Relaxed structures from a DFT study of interstitial O at the Σ7 (321)[-111] symmetric tilt grain boundary in bcc W; one O atom per 0.38 nm² of boundary, pulled along its normal at 0 K with the lateral lattice held, 60-site bicrystal 5.5 Å across at its narrowest with boundaries 13 Å apart

They can include metastable forms, forms that only their symmetry keeps from distorting, and reference structures, such as a clean host or a free molecule. Many lattices were held, and may come from another functional. Learned potentials proposed many of the starting structures, and made any amorphous part.

A periodic cell (2 O and 60 W atoms), relaxed in r2SCAN with the lattice held, which leaves a compressive stress of 7.3 GPa along z:
62
Lattice="5.4954 0 0 1.8318 6.854 0 0 0 26.0235" pbc="T T T"
W 3.247 1.064 0.637
W 0.513 1.068 0.659
W 2.389 3.61 1.211
W 5.041 3.591 1.332
W 4.17 6.011 2.204
W 6.924 5.983 2.175
W 1.425 1.627 3.061
W 4.165 1.618 3.059
W 5.988 4.046 3.819
W 3.232 4.052 3.816
W 2.321 6.493 4.697
W 5.076 6.492 4.7
W 2.323 2.098 5.534
W 5.069 2.099 5.537
W 4.158 4.539 6.349
W 1.414 4.54 6.351
W 1.412 0.146 7.204
W 4.157 0.144 7.204
W 5.999 2.585 8.043
W 3.253 2.587 8.055
W 2.322 5.026 8.845
W 5.076 5.024 8.849
W 2.334 0.627 9.727
W 5.073 0.644 9.735
W 1.475 3.078 10.562
W 4.247 3.091 10.583
W 3.18 5.49 11.283
W 5.92 5.484 11.29
W 0.424 1.047 12.266
W 3.278 1.155 12.315
O 1.74 2.598 12.522
W 4.073 5.792 13.649
W 6.807 5.788 13.671
W 4.931 3.246 14.223
W 2.279 3.265 14.344
W 3.151 0.845 15.216
W 0.397 0.873 15.187
W 3.155 5.238 16.071
W 5.895 5.23 16.073
W 1.333 2.81 16.831
W 4.089 2.805 16.827
W 2.245 0.364 17.712
W 4.999 0.363 17.709
W 2.251 4.757 18.549
W 4.998 4.759 18.546
W 3.163 2.317 19.36
W 5.906 2.316 19.363
W 3.163 6.712 20.216
W 5.909 6.71 20.216
W 1.322 4.271 21.054
W 4.068 4.269 21.067
W 2.244 1.832 21.86
W 4.998 1.83 21.857
W 2.247 6.211 22.747
W 4.986 6.228 22.738
W 3.074 3.765 23.595
W 5.846 3.778 23.574
W 1.401 1.371 24.301
W 4.14 1.365 24.295
W 4.043 5.7 25.327
W 6.897 5.809 25.278
O 5.581 4.257 25.533

A periodic cell (2 O and 60 W atoms), relaxed in r2SCAN with the lattice held, which leaves a tensile stress of 6.5 GPa along z:
62
Lattice="5.4954 0 0 1.8318 6.854 0 0 0 26.8042" pbc="T T T"
W 3.252 1.063 0.649
W 0.514 1.053 0.67
W 2.406 3.612 1.324
W 5.075 3.615 1.381
W 4.189 6.024 2.283
W 6.94 6 2.261
W 1.446 1.637 3.154
W 4.191 1.631 3.152
W 3.264 4.066 3.95
W 6.015 4.062 3.955
W 2.353 6.509 4.847
W 5.105 6.507 4.846
W 2.353 2.11 5.7
W 5.1 2.112 5.703
W 1.448 4.556 6.545
W 4.192 4.555 6.545
W 1.444 0.16 7.415
W 4.19 0.158 7.416
W 3.282 2.602 8.284
W 6.032 2.599 8.273
W 2.361 5.042 9.106
W 5.116 5.04 9.107
W 2.368 0.645 10.005
W 5.109 0.658 10.015
W 1.516 3.086 10.877
W 4.287 3.104 10.86
W 3.218 5.518 11.61
W 5.953 5.509 11.619
W 0.45 1.074 12.637
W 3.314 1.172 12.67
O 1.785 2.636 12.877
W 4.07 5.789 14.051
W 6.808 5.799 14.073
W 4.916 3.24 14.726
W 2.248 3.237 14.783
W 3.134 0.828 15.685
W 0.382 0.852 15.663
W 3.131 5.221 16.554
W 5.876 5.215 16.556
W 1.308 2.79 17.358
W 4.058 2.786 17.352
W 2.217 0.344 18.248
W 4.97 0.343 18.249
W 2.222 4.739 19.105
W 4.969 4.741 19.102
W 3.13 2.297 19.947
W 5.874 2.296 19.947
W 3.132 6.694 20.818
W 5.878 6.692 20.817
W 4.04 4.25 21.686
W 1.291 4.253 21.675
W 2.206 1.811 22.508
W 4.961 1.809 22.508
W 2.213 6.193 23.416
W 4.954 6.206 23.407
W 3.035 3.747 24.262
W 5.807 3.765 24.278
W 1.37 1.342 25.021
W 4.105 1.334 25.012
W 6.872 5.778 26.039
W 4.008 5.679 26.072
O 5.537 4.215 26.279

A periodic cell (2 O and 60 W atoms), relaxed in r2SCAN with the lattice held, which leaves a tensile stress of 17.6 GPa along z:
62
Lattice="5.4954 0 0 1.8318 6.854 0 0 0 27.5849" pbc="T T T"
W 0.503 1.032 0.679
W 3.244 1.051 0.66
W 2.409 3.604 1.446
W 5.089 3.628 1.421
W 6.939 6.013 2.349
W 4.19 6.032 2.36
W 1.452 1.644 3.248
W 4.205 1.638 3.248
W 3.28 4.075 4.08
W 6.025 4.074 4.094
W 2.371 6.523 4.996
W 5.12 6.521 4.992
W 2.373 2.123 5.868
W 5.118 2.125 5.87
W 1.47 4.571 6.737
W 4.214 4.57 6.742
W 1.466 0.174 7.624
W 4.213 0.172 7.627
W 3.303 2.618 8.512
W 6.056 2.614 8.501
W 2.388 5.06 9.364
W 5.145 5.057 9.361
W 2.392 0.665 10.279
W 5.137 0.673 10.284
W 4.318 3.122 11.127
W 1.544 3.1 11.194
W 3.253 5.549 11.935
W 5.983 5.541 11.945
W 0.468 1.101 12.995
W 3.341 1.192 13.012
O 1.82 2.668 13.238
W 4.084 5.811 14.452
W 6.825 5.83 14.472
W 2.238 3.235 15.214
W 4.919 3.259 15.238
W 0.388 0.849 16.141
W 3.137 0.831 16.153
W 3.122 5.225 17.04
W 5.876 5.218 17.04
W 1.302 2.788 17.886
W 4.047 2.787 17.873
W 2.207 0.341 18.785
W 4.956 0.339 18.789
W 2.209 4.737 19.662
W 4.954 4.739 19.66
W 3.114 2.291 20.534
W 5.857 2.29 20.529
W 3.114 6.689 21.419
W 5.861 6.688 21.416
W 1.271 4.248 22.293
W 4.025 4.244 22.304
W 2.182 1.805 23.153
W 4.938 1.802 23.157
W 2.19 6.189 24.077
W 4.936 6.196 24.071
W 3.01 3.74 24.92
W 5.784 3.762 24.986
W 1.345 1.321 25.737
W 4.074 1.313 25.728
W 3.986 5.67 26.803
W 6.859 5.761 26.788
O 5.508 4.193 27.03

A periodic cell (2 O and 60 W atoms), relaxed in r2SCAN with the lattice held, which leaves a tensile stress of 25.8 GPa along z:
62
Lattice="5.4954 0 0 1.8318 6.854 0 0 0 28.3656" pbc="T T T"
W 0.478 0.982 0.688
W 3.218 0.996 0.673
W 5.089 3.592 1.475
W 2.392 3.542 1.606
W 4.176 6.001 2.442
W 6.921 5.989 2.444
W 1.443 1.609 3.352
W 4.207 1.601 3.356
W 3.278 4.043 4.218
W 6.017 4.045 4.242
W 5.12 6.494 5.144
W 2.373 6.493 5.152
W 2.38 2.098 6.041
W 5.124 2.099 6.042
W 1.478 4.55 6.933
W 4.221 4.548 6.943
W 1.477 0.152 7.836
W 4.224 0.151 7.839
W 3.313 2.599 8.742
W 6.072 2.596 8.729
W 2.405 5.044 9.621
W 5.163 5.041 9.615
W 2.406 0.652 10.549
W 5.154 0.656 10.548
W 4.334 3.113 11.383
W 1.558 3.088 11.508
W 6.007 5.545 12.265
W 3.282 5.551 12.255
W 0.48 1.094 13.309
W 3.35 1.185 13.322
O 1.843 2.657 13.605
W 4.114 5.868 14.855
W 6.854 5.881 14.871
W 2.243 3.272 15.658
W 4.94 3.322 15.789
W 0.411 0.874 16.627
W 3.156 0.862 16.625
W 3.125 5.262 17.539
W 5.888 5.254 17.535
W 1.314 2.817 18.425
W 4.053 2.819 18.401
W 2.211 0.368 19.326
W 4.958 0.369 19.335
W 2.207 4.764 20.224
W 4.952 4.765 20.224
W 3.11 2.315 21.126
W 5.854 2.313 21.116
W 3.108 6.711 22.022
W 5.854 6.711 22.019
W 1.259 4.267 22.912
W 4.018 4.263 22.924
W 2.168 1.822 23.797
W 4.926 1.818 23.803
W 2.177 6.207 24.73
W 4.925 6.21 24.731
W 2.997 3.75 25.565
W 5.774 3.775 25.691
W 1.324 1.318 26.448
W 4.049 1.312 26.438
W 3.981 5.678 27.504
W 6.851 5.769 27.492
O 5.489 4.205 27.787

A periodic cell (2 O and 60 W atoms), relaxed in r2SCAN with the lattice held, which leaves a tensile stress of 28.4 GPa along z:
62
Lattice="5.4954 0 0 1.8318 6.854 0 0 0 28.756" pbc="T T T"
W 0.465 0.947 0.69
W 3.202 0.956 0.674
W 5.086 3.545 1.542
W 2.376 3.487 1.71
W 4.165 5.974 2.486
W 6.908 5.968 2.496
W 1.44 1.573 3.412
W 4.207 1.569 3.413
W 3.271 4.014 4.298
W 6.007 4.016 4.321
W 2.369 6.464 5.231
W 5.116 6.466 5.222
W 2.379 2.071 6.128
W 5.124 2.072 6.128
W 1.477 4.524 7.031
W 4.221 4.521 7.042
W 1.478 0.126 7.941
W 4.225 0.127 7.942
W 6.076 2.572 8.838
W 3.315 2.576 8.851
W 2.409 5.022 9.741
W 5.168 5.017 9.736
W 2.409 0.629 10.673
W 5.157 0.631 10.67
W 4.336 3.095 11.5
W 1.558 3.07 11.651
W 3.293 5.537 12.403
W 6.015 5.53 12.415
W 0.489 1.067 13.424
W 3.346 1.162 13.444
O 1.848 2.619 13.77
W 4.135 5.91 15.053
W 6.873 5.919 15.068
W 2.252 3.322 15.92
W 4.962 3.38 16.089
W 0.43 0.899 16.874
W 3.173 0.892 16.864
W 3.131 5.299 17.792
W 5.898 5.294 17.79
W 1.331 2.851 18.699
W 4.067 2.854 18.675
W 2.222 0.402 19.6
W 4.969 0.404 19.609
W 2.215 4.796 20.506
W 4.959 4.797 20.506
W 3.117 2.346 21.42
W 5.862 2.343 21.409
W 3.114 6.741 22.32
W 5.861 6.741 22.318
W 1.263 4.296 23.216
W 4.023 4.292 23.229
W 4.929 1.845 24.118
W 2.171 1.85 24.113
W 2.182 6.237 25.048
W 4.93 6.239 25.051
W 3.003 3.772 25.876
W 5.78 3.798 26.028
W 1.323 1.338 26.791
W 4.045 1.331 26.779
W 3.992 5.706 27.823
W 6.849 5.8 27.801
O 5.49 4.248 28.147

A periodic cell (2 O and 60 W atoms), relaxed in PBEsol with the lattice held, which leaves a compressive stress of 7.0 GPa along z:
62
Lattice="5.4669 0 0 1.8223 6.8184 0 0 0 25.8883" pbc="T T T"
W 0.506 1.074 0.648
W 3.229 1.075 0.627
W 2.36 3.607 1.188
W 5.002 3.578 1.326
W 4.134 5.988 2.185
W 6.873 5.96 2.159
W 1.411 1.628 3.039
W 4.135 1.617 3.037
W 3.203 4.04 3.791
W 5.945 4.035 3.796
W 2.297 6.468 4.667
W 5.037 6.467 4.671
W 2.301 2.095 5.501
W 5.033 2.096 5.504
W 1.395 4.525 6.314
W 4.125 4.524 6.311
W 1.393 0.154 7.163
W 4.125 0.15 7.164
W 3.225 2.581 8.012
W 5.957 2.579 7.997
W 2.3 5.008 8.794
W 5.038 5.003 8.799
W 2.311 0.629 9.675
W 5.035 0.649 9.682
W 1.463 3.066 10.503
W 4.217 3.077 10.536
W 3.154 5.463 11.218
W 5.881 5.462 11.226
W 0.425 1.041 12.199
W 3.253 1.153 12.257
O 1.72 2.601 12.456
W 4.056 5.744 13.571
W 6.778 5.745 13.592
W 4.924 3.212 14.132
W 2.282 3.241 14.271
W 3.15 0.831 15.129
W 0.412 0.859 15.103
W 3.149 5.202 15.981
W 5.874 5.191 15.983
W 1.339 2.784 16.74
W 4.082 2.779 16.735
W 2.247 0.352 17.615
W 4.987 0.351 17.611
W 2.251 4.722 18.448
W 4.983 4.724 18.445
W 3.159 2.295 19.255
W 5.889 2.294 19.258
W 3.159 6.669 20.108
W 5.891 6.665 20.107
W 1.327 4.24 20.941
W 4.059 4.238 20.956
W 2.246 1.816 21.743
W 4.984 1.811 21.738
W 2.248 6.17 22.626
W 4.973 6.189 22.619
W 5.821 3.753 23.448
W 3.067 3.742 23.48
W 1.403 1.357 24.17
W 4.13 1.356 24.162
W 6.858 5.778 25.143
W 4.031 5.665 25.202
O 5.563 4.218 25.4

A periodic cell (2 O and 60 W atoms), relaxed in PBEsol with the lattice held, which leaves a tensile stress of 6.7 GPa along z:
62
Lattice="5.4669 0 0 1.8223 6.8184 0 0 0 26.665" pbc="T T T"
W 3.232 1.084 0.64
W 0.506 1.068 0.659
W 2.378 3.618 1.308
W 5.036 3.611 1.376
W 6.89 5.988 2.244
W 4.153 6.012 2.264
W 1.429 1.647 3.131
W 4.159 1.64 3.129
W 3.234 4.064 3.925
W 5.971 4.061 3.932
W 2.329 6.494 4.816
W 5.066 6.492 4.818
W 2.33 2.118 5.666
W 5.062 2.12 5.67
W 1.428 4.551 6.508
W 4.158 4.55 6.508
W 1.424 0.178 7.374
W 4.156 0.175 7.376
W 3.253 2.606 8.241
W 5.988 2.603 8.228
W 2.335 5.035 9.055
W 5.075 5.03 9.057
W 2.34 0.658 9.953
W 5.068 0.674 9.963
W 1.497 3.084 10.819
W 4.251 3.102 10.811
W 3.185 5.502 11.543
W 5.907 5.498 11.553
W 0.446 1.076 12.572
W 3.28 1.176 12.615
O 1.76 2.648 12.809
W 4.041 5.742 13.973
W 6.767 5.759 13.992
W 4.895 3.208 14.641
W 2.236 3.215 14.708
W 0.382 0.839 15.577
W 3.119 0.815 15.596
W 3.113 5.186 16.461
W 5.843 5.179 16.464
W 1.301 2.766 17.264
W 4.038 2.763 17.258
W 4.944 0.332 18.149
W 2.206 0.334 18.15
W 2.211 4.706 19.002
W 4.943 4.708 18.999
W 3.115 2.276 19.841
W 5.845 2.275 19.84
W 5.849 6.648 20.707
W 3.117 6.651 20.708
W 1.284 4.223 21.561
W 4.02 4.22 21.573
W 2.198 1.796 22.39
W 4.937 1.791 22.387
W 2.205 6.152 23.295
W 4.932 6.168 23.285
W 3.021 3.724 24.144
W 5.775 3.742 24.152
W 1.365 1.328 24.885
W 4.088 1.324 24.876
W 3.992 5.649 25.947
W 6.827 5.75 25.905
O 5.512 4.178 26.142

A periodic cell (2 O and 60 W atoms), relaxed in PBEsol with the lattice held, which leaves a tensile stress of 17.9 GPa along z:
62
Lattice="5.4669 0 0 1.8223 6.8184 0 0 0 27.4416" pbc="T T T"
W 0.495 1.042 0.668
W 3.223 1.068 0.652
W 2.38 3.605 1.431
W 5.051 3.619 1.413
W 4.156 6.014 2.34
W 6.89 5.996 2.331
W 1.433 1.65 3.224
W 4.171 1.643 3.223
W 3.249 4.068 4.055
W 5.98 4.068 4.068
W 2.345 6.502 4.964
W 5.079 6.501 4.962
W 2.347 2.126 5.832
W 5.078 2.128 5.835
W 1.448 4.562 6.698
W 4.178 4.562 6.703
W 1.443 0.189 7.582
W 4.177 0.187 7.584
W 3.272 2.619 8.468
W 6.012 2.616 8.455
W 2.361 5.05 9.312
W 5.102 5.046 9.31
W 2.363 0.677 10.224
W 5.094 0.688 10.232
W 1.524 3.095 11.136
W 4.278 3.12 11.075
W 3.217 5.533 11.867
W 5.935 5.529 11.876
W 0.462 1.1 12.929
W 3.305 1.192 12.96
O 1.791 2.678 13.167
W 4.049 5.753 14.373
W 6.777 5.779 14.388
W 2.221 3.202 15.134
W 4.892 3.216 15.152
W 0.382 0.825 16.052
W 3.116 0.807 16.06
W 3.101 5.178 16.944
W 5.839 5.171 16.945
W 1.292 2.753 17.789
W 4.023 2.753 17.776
W 2.193 0.321 18.683
W 4.927 0.319 18.685
W 2.194 4.693 19.556
W 4.924 4.695 19.553
W 3.094 2.259 20.424
W 5.824 2.259 20.419
W 3.095 6.635 21.305
W 5.828 6.633 21.303
W 1.26 4.205 22.176
W 4 4.203 22.189
W 2.169 1.776 23.031
W 4.911 1.771 23.033
W 4.909 6.144 23.945
W 2.178 6.133 23.953
W 2.994 3.702 24.797
W 5.748 3.726 24.857
W 1.337 1.292 25.597
W 4.055 1.288 25.588
W 3.967 5.629 26.681
W 6.81 5.721 26.651
O 5.481 4.142 26.888

A periodic cell (2 O and 60 W atoms), relaxed in PBEsol with the lattice held, which leaves a tensile stress of 26.3 GPa along z:
62
Lattice="5.4669 0 0 1.8223 6.8184 0 0 0 28.2183" pbc="T T T"
W 0.475 0.993 0.677
W 3.204 1.02 0.664
W 5.055 3.595 1.453
W 2.373 3.559 1.573
W 4.148 5.992 2.418
W 6.877 5.981 2.422
W 1.427 1.626 3.323
W 4.176 1.619 3.324
W 3.252 4.047 4.188
W 5.978 4.05 4.21
W 2.351 6.485 5.114
W 5.083 6.485 5.109
W 2.358 2.111 6.001
W 5.088 2.112 6.002
W 4.189 4.55 6.9
W 1.459 4.551 6.89
W 1.458 0.177 7.791
W 4.191 0.176 7.792
W 3.286 2.61 8.695
W 6.03 2.608 8.681
W 2.381 5.044 9.566
W 5.124 5.039 9.561
W 2.382 0.673 10.491
W 5.116 0.68 10.494
W 4.297 3.119 11.331
W 1.542 3.089 11.453
W 3.248 5.544 12.184
W 5.961 5.543 12.193
W 0.475 1.099 13.258
W 3.321 1.188 13.283
O 1.816 2.677 13.531
W 4.07 5.788 14.774
W 6.798 5.816 14.785
W 2.219 3.213 15.562
W 4.9 3.25 15.681
W 0.396 0.827 16.531
W 3.126 0.817 16.527
W 3.098 5.19 17.433
W 5.846 5.183 17.431
W 1.296 2.759 18.319
W 4.022 2.761 18.296
W 2.191 0.324 19.217
W 4.923 0.324 19.223
W 2.187 4.697 20.111
W 4.916 4.698 20.11
W 3.085 2.259 21.009
W 5.815 2.258 20.999
W 3.083 6.633 21.902
W 5.816 6.632 21.899
W 1.244 4.201 22.791
W 3.988 4.199 22.804
W 2.151 1.77 23.67
W 4.893 1.765 23.675
W 2.159 6.129 24.603
W 4.893 6.135 24.6
W 2.978 3.689 25.44
W 5.733 3.72 25.563
W 1.313 1.266 26.302
W 4.026 1.264 26.293
W 3.954 5.621 27.393
W 6.8 5.71 27.366
O 5.459 4.131 27.64

A periodic cell (2 O and 60 W atoms), relaxed in PBEsol with the lattice held, which leaves a tensile stress of 29.5 GPa along z:
62
Lattice="5.4669 0 0 1.8223 6.8184 0 0 0 28.6066" pbc="T T T"
W 0.458 0.959 0.685
W 3.184 0.977 0.675
W 5.048 3.564 1.488
W 2.359 3.515 1.658
W 4.133 5.965 2.463
W 6.862 5.96 2.474
W 1.417 1.596 3.379
W 4.169 1.59 3.382
W 3.243 4.021 4.261
W 5.966 4.023 4.286
W 2.344 6.46 5.193
W 5.075 6.46 5.186
W 2.353 2.088 6.089
W 5.083 2.088 6.09
W 1.455 4.529 6.989
W 4.185 4.527 7
W 1.455 0.155 7.898
W 4.189 0.155 7.899
W 3.284 2.591 8.809
W 6.03 2.589 8.795
W 2.381 5.026 9.693
W 5.125 5.02 9.687
W 2.38 0.656 10.624
W 5.115 0.66 10.625
W 4.295 3.106 11.456
W 1.54 3.073 11.607
W 3.255 5.535 12.34
W 5.965 5.535 12.348
W 0.474 1.084 13.4
W 3.314 1.175 13.434
O 1.816 2.658 13.713
W 4.079 5.835 14.977
W 6.804 5.853 14.989
W 2.214 3.247 15.792
W 4.903 3.297 15.961
W 3.129 0.846 16.767
W 0.4 0.852 16.777
W 3.094 5.221 17.685
W 5.846 5.215 17.682
W 1.296 2.788 18.588
W 4.02 2.79 18.564
W 2.188 0.351 19.489
W 4.919 0.352 19.496
W 2.18 4.723 20.393
W 4.91 4.724 20.393
W 3.078 2.284 21.304
W 5.808 2.282 21.292
W 3.074 6.656 22.202
W 5.808 6.657 22.201
W 1.233 4.223 23.099
W 3.979 4.221 23.112
W 2.138 1.791 23.991
W 4.882 1.786 23.996
W 2.147 6.151 24.927
W 4.882 6.155 24.927
W 2.968 3.705 25.759
W 5.723 3.737 25.91
W 4.008 1.275 26.644
W 1.298 1.275 26.652
W 3.949 5.636 27.735
W 6.788 5.726 27.703
O 5.445 4.153 28.017

A periodic cell (2 O and 60 W atoms), relaxed in PBEsol with the lattice held, which leaves a tensile stress of 30.7 GPa along z:
62
Lattice="5.4669 0 0 1.8223 6.8184 0 0 0 28.8008" pbc="T T T"
W 0.451 0.937 0.686
W 3.175 0.951 0.675
W 5.045 3.539 1.516
W 2.35 3.486 1.703
W 4.126 5.949 2.484
W 6.855 5.946 2.497
W 1.412 1.575 3.407
W 4.165 1.572 3.408
W 3.236 4.003 4.298
W 5.959 4.006 4.321
W 2.338 6.443 5.229
W 5.07 6.444 5.222
W 2.349 2.072 6.13
W 5.079 2.073 6.13
W 1.451 4.515 7.035
W 4.182 4.512 7.047
W 1.451 0.14 7.948
W 4.185 0.141 7.948
W 6.028 2.575 8.848
W 3.282 2.577 8.861
W 5.124 5.007 9.744
W 2.38 5.013 9.75
W 2.378 0.643 10.683
W 5.114 0.647 10.684
W 4.293 3.095 11.513
W 1.538 3.062 11.677
W 3.258 5.527 12.411
W 5.967 5.526 12.418
W 0.477 1.069 13.458
W 3.311 1.16 13.493
O 1.819 2.637 13.795
W 4.086 5.855 15.076
W 6.811 5.869 15.086
W 2.217 3.267 15.916
W 4.911 3.32 16.103
W 0.407 0.861 16.897
W 3.136 0.858 16.884
W 3.097 5.235 17.808
W 5.85 5.231 17.807
W 1.303 2.801 18.721
W 4.025 2.803 18.697
W 2.192 0.363 19.622
W 4.924 0.364 19.629
W 2.184 4.735 20.53
W 4.913 4.735 20.53
W 3.08 2.295 21.446
W 5.811 2.293 21.434
W 3.076 6.666 22.348
W 5.81 6.667 22.348
W 1.234 4.232 23.248
W 3.98 4.231 23.261
W 2.138 1.801 24.145
W 4.882 1.795 24.15
W 2.147 6.161 25.084
W 4.883 6.164 25.084
W 2.968 3.713 25.912
W 5.723 3.745 26.077
W 1.295 1.281 26.818
W 4.004 1.281 26.811
W 3.952 5.648 27.896
W 6.785 5.738 27.858
O 5.443 4.171 28.195

A periodic cell (2 O and 60 W atoms), relaxed in RPBE with the lattice held, which leaves a compressive stress of 6.8 GPa along z:
62
Lattice="5.5404 0 0 1.8468 6.9101 0 0 0 26.2366" pbc="T T T"
W 3.27 1.077 0.638
W 0.511 1.077 0.659
W 2.401 3.646 1.221
W 5.071 3.622 1.349
W 6.969 6.035 2.192
W 4.194 6.064 2.219
W 1.432 1.644 3.083
W 4.194 1.634 3.081
W 3.249 4.088 3.845
W 6.027 4.083 3.85
W 2.333 6.55 4.733
W 5.109 6.548 4.736
W 2.336 2.118 5.577
W 5.105 2.119 5.58
W 1.418 4.581 6.4
W 4.184 4.579 6.398
W 4.185 0.148 7.261
W 1.416 0.151 7.26
W 3.275 2.611 8.12
W 6.043 2.609 8.106
W 2.334 5.07 8.912
W 5.109 5.067 8.916
W 2.347 0.635 9.804
W 5.108 0.652 9.812
W 1.485 3.105 10.643
W 4.278 3.118 10.67
W 3.2 5.538 11.369
W 5.962 5.534 11.377
W 0.427 1.053 12.362
W 3.303 1.164 12.417
O 1.745 2.629 12.624
W 4.11 5.826 13.757
W 6.868 5.827 13.778
W 4.979 3.257 14.34
W 2.308 3.281 14.468
W 3.186 0.839 15.337
W 0.41 0.868 15.31
W 3.186 5.269 16.2
W 5.948 5.26 16.201
W 1.353 2.82 16.969
W 4.131 2.815 16.964
W 2.271 0.355 17.855
W 5.047 0.354 17.851
W 2.275 4.784 18.699
W 5.044 4.785 18.696
W 3.196 2.324 19.516
W 5.962 2.323 19.519
W 3.195 6.755 20.379
W 5.964 6.753 20.378
W 1.337 4.294 21.224
W 4.106 4.292 21.238
W 2.271 1.836 22.035
W 5.046 1.833 22.03
W 2.272 6.251 22.93
W 5.034 6.269 22.922
W 3.102 3.785 23.789
W 5.895 3.798 23.761
W 1.418 1.37 24.495
W 4.181 1.366 24.488
W 4.078 5.739 25.535
W 6.954 5.85 25.48
O 5.635 4.275 25.742

A periodic cell (2 O and 60 W atoms), relaxed in RPBE with the lattice held, which leaves a tensile stress of 5.8 GPa along z:
62
Lattice="5.5404 0 0 1.8468 6.9101 0 0 0 27.0237" pbc="T T T"
W 0.515 1.062 0.671
W 3.277 1.075 0.652
W 2.42 3.649 1.342
W 5.107 3.647 1.401
W 4.214 6.078 2.299
W 6.987 6.054 2.28
W 4.219 1.649 3.175
W 1.451 1.655 3.177
W 3.28 4.103 3.982
W 6.053 4.1 3.988
W 2.362 6.567 4.884
W 5.137 6.565 4.885
W 2.364 2.132 5.745
W 5.132 2.134 5.748
W 1.45 4.597 6.597
W 4.216 4.597 6.597
W 1.445 0.167 7.474
W 4.214 0.164 7.475
W 6.072 2.624 8.339
W 3.3 2.627 8.351
W 2.367 5.089 9.177
W 5.145 5.085 9.177
W 2.374 0.654 10.085
W 5.138 0.668 10.095
W 4.31 3.134 10.947
W 1.518 3.115 10.961
W 3.23 5.567 11.701
W 5.988 5.56 11.709
W 0.442 1.081 12.735
W 3.326 1.181 12.774
O 1.78 2.667 12.984
W 4.099 5.83 14.164
W 6.861 5.843 14.183
W 2.269 3.258 14.913
W 4.956 3.256 14.854
W 3.162 0.827 15.811
W 0.389 0.851 15.791
W 3.157 5.256 16.686
W 5.925 5.25 16.688
W 1.323 2.805 17.5
W 4.096 2.802 17.494
W 2.24 0.34 18.397
W 5.014 0.338 18.396
W 2.244 4.77 19.26
W 5.013 4.773 19.257
W 3.16 2.308 20.109
W 5.926 2.307 20.109
W 3.162 6.741 20.987
W 5.931 6.738 20.986
W 1.304 4.281 21.851
W 4.077 4.278 21.863
W 2.232 1.82 22.689
W 5.009 1.816 22.688
W 2.239 6.237 23.607
W 5.003 6.251 23.597
W 3.067 3.771 24.459
W 5.859 3.79 24.473
W 1.389 1.345 25.221
W 4.147 1.338 25.212
W 6.935 5.824 26.247
W 4.051 5.724 26.286
O 5.597 4.239 26.496

A periodic cell (2 O and 60 W atoms), relaxed in RPBE with the lattice held, which leaves a tensile stress of 15.9 GPa along z:
62
Lattice="5.5404 0 0 1.8468 6.9101 0 0 0 27.8108" pbc="T T T"
W 0.506 1.039 0.679
W 3.27 1.062 0.663
W 5.123 3.655 1.445
W 2.422 3.636 1.471
W 4.217 6.083 2.376
W 6.988 6.065 2.368
W 1.457 1.658 3.272
W 4.234 1.652 3.272
W 3.295 4.109 4.114
W 6.062 4.109 4.128
W 2.379 6.576 5.034
W 5.15 6.574 5.032
W 2.381 2.141 5.913
W 5.149 2.143 5.916
W 1.47 4.61 6.79
W 4.236 4.609 6.795
W 1.465 0.177 7.684
W 4.235 0.176 7.686
W 3.318 2.64 8.581
W 6.095 2.637 8.568
W 2.393 5.103 9.436
W 5.172 5.1 9.433
W 2.396 0.671 10.359
W 5.163 0.68 10.366
W 4.337 3.15 11.214
W 1.543 3.125 11.28
W 3.262 5.595 12.027
W 6.015 5.59 12.036
W 0.458 1.101 13.093
W 3.351 1.193 13.118
O 1.812 2.691 13.348
W 4.111 5.841 14.568
W 6.875 5.865 14.584
W 2.259 3.247 15.351
W 4.959 3.267 15.377
W 0.393 0.838 16.273
W 3.164 0.82 16.281
W 5.924 5.245 17.178
W 3.147 5.252 17.177
W 1.319 2.794 18.033
W 4.086 2.794 18.019
W 2.231 0.329 18.937
W 5.002 0.327 18.94
W 2.232 4.76 19.821
W 4.999 4.762 19.818
W 3.145 2.294 20.701
W 5.911 2.294 20.696
W 3.146 6.728 21.592
W 5.916 6.726 21.59
W 1.286 4.267 22.474
W 4.063 4.264 22.486
W 2.209 1.804 23.338
W 4.988 1.801 23.341
W 2.218 6.223 24.272
W 4.985 6.233 24.265
W 3.044 3.754 25.119
W 5.838 3.778 25.186
W 1.366 1.314 25.942
W 4.119 1.308 25.933
W 4.03 5.71 27.024
W 6.923 5.803 26.998
O 5.57 4.212 27.254

A periodic cell (2 O and 60 W atoms), relaxed in RPBE with the lattice held, which leaves a tensile stress of 23.3 GPa along z:
62
Lattice="5.5404 0 0 1.8468 6.9101 0 0 0 28.5979" pbc="T T T"
W 0.484 0.988 0.69
W 3.247 1.007 0.678
W 5.124 3.619 1.508
W 2.407 3.574 1.637
W 6.972 6.044 2.467
W 4.205 6.054 2.46
W 1.45 1.623 3.38
W 4.237 1.617 3.381
W 3.293 4.079 4.256
W 6.055 4.081 4.278
W 2.381 6.548 5.191
W 5.15 6.548 5.185
W 2.386 2.116 6.088
W 5.153 2.117 6.089
W 1.476 4.588 6.988
W 4.242 4.586 6.998
W 1.473 0.155 7.898
W 4.243 0.155 7.9
W 3.326 2.621 8.811
W 6.107 2.618 8.797
W 2.405 5.086 9.694
W 5.186 5.082 9.688
W 2.406 0.656 10.629
W 5.176 0.661 10.631
W 4.347 3.139 11.468
W 1.551 3.111 11.594
W 3.285 5.595 12.349
W 6.032 5.592 12.358
W 0.465 1.091 13.405
W 3.353 1.183 13.429
O 1.828 2.674 13.714
W 4.129 5.902 14.977
W 6.891 5.92 14.989
W 2.252 3.29 15.807
W 4.968 3.334 15.936
W 0.404 0.864 16.766
W 3.171 0.854 16.76
W 3.139 5.291 17.681
W 5.926 5.285 17.679
W 1.321 2.827 18.577
W 4.082 2.83 18.555
W 2.226 0.36 19.484
W 4.995 0.361 19.49
W 2.222 4.791 20.388
W 4.989 4.792 20.387
W 3.133 2.323 21.297
W 5.9 2.321 21.287
W 3.133 6.754 22.198
W 5.903 6.754 22.197
W 1.269 4.291 23.097
W 4.05 4.288 23.11
W 2.189 1.827 23.987
W 4.97 1.823 23.993
W 2.199 6.249 24.93
W 4.97 6.253 24.928
W 3.029 3.77 25.767
W 5.825 3.798 25.893
W 4.091 1.313 26.648
W 1.344 1.317 26.657
W 4.023 5.725 27.727
W 6.91 5.818 27.704
O 5.548 4.234 28.013
